Relaxed structures: Pm-3m PaIr3(100) on P4/mmm FePt(001)

1 cell of PaIr3(100) on 2 of FePt(001), with [001] along [110]; the film is strained by −4.8% and −4.8% in the plane and +4.2% along its normal. The learned potential PET-MAD placed the film on the substrate, for up to three pairs of terminations. DFT then relaxed up to 6 Å on each side of the interface, with the rest of the substrate held and the rest of the film rigid, and the same atoms of each slab alone.

The interface (8 Fe, 9 Ir, 3 Pa and 8 Pt atoms), relaxed in r2SCAN+rVV10:
28
Lattice="2.7272 2.7272 0 -2.7272 2.7272 0 0 0 40.32" pbc="T T F"
Pt -1.364 1.364 7.378
Pt 1.364 1.364 7.378
Fe 0 0 9.232
Fe 0 2.727 9.232
Pt -1.364 1.364 11.087
Pt 1.364 1.364 11.087
Fe 0 0 12.941
Fe 0 2.727 12.941
Pt -1.364 1.364 14.796
Pt 1.364 1.364 14.796
Fe -2.726 2.727 16.638
Fe 0 2.728 16.646
Pt -1.363 1.364 18.501
Pt 1.364 1.364 18.501
Fe -2.726 2.727 20.337
Fe 0 2.727 20.348
Ir -1.362 1.363 22.113
Ir -1.362 4.09 22.113
Ir -2.726 2.727 24.234
Pa 0.001 2.727 24.226
Ir -1.363 1.363 26.346
Ir -1.363 4.091 26.346
Ir -2.726 2.728 28.433
Pa 0.001 2.726 28.452
Ir -1.361 1.363 30.565
Ir -1.36 4.09 30.565
Ir 0.001 5.451 32.553
Pa 0.001 2.724 32.856

The strained slab of Pm-3m PaIr3(100) alone (9 Ir and 3 Pa atoms), relaxed in r2SCAN+rVV10:
12
Lattice="2.7272 2.7272 0 -2.7272 2.7272 0 0 0 24" pbc="T T F"
Ir -1.353 1.365 6.663
Ir -1.353 4.092 6.662
Pa 0.009 2.728 8.66
Ir -2.718 2.728 8.786
Ir -1.354 1.365 10.831
Ir -1.354 4.093 10.831
Ir -2.718 2.73 12.925
Pa 0.008 2.728 12.944
Ir -1.353 1.365 15.057
Ir -1.352 4.092 15.057
Ir -2.718 2.726 17.046
Pa 0.009 2.727 17.348
